Relaxed crystal structures

AgTaO3 (R-3c), relaxed in MS2:
{"group": "R-3c", "cell": {"a": 5.503, "c": 13.762}, "sites": [["Ag", "6a", 0, 0, 0.25], ["Ta", "6b", 0, 0, 0], ["O", "18e", 0.4394, 0, 0.25]]}

TiSnO3 (R-3), relaxed in MS2:
{"group": "R-3", "cell": {"a": 5.093, "c": 21.467}, "sites": [["Sn", "6c", 0, 0, 0.3973], ["Ti", "6c", 0, 0, 0.1692], ["O", "18f", 0.3342, 0.026, 0.2165]]}

ZrSnO3 (R-3), relaxed in MS2:
{"group": "R-3", "cell": {"a": 5.457, "c": 21.414}, "sites": [["Sn", "6c", 0, 0, 0.3977], ["Zr", "6c", 0, 0, 0.1673], ["O", "18f", 0.3342, 0.0132, 0.2182]]}
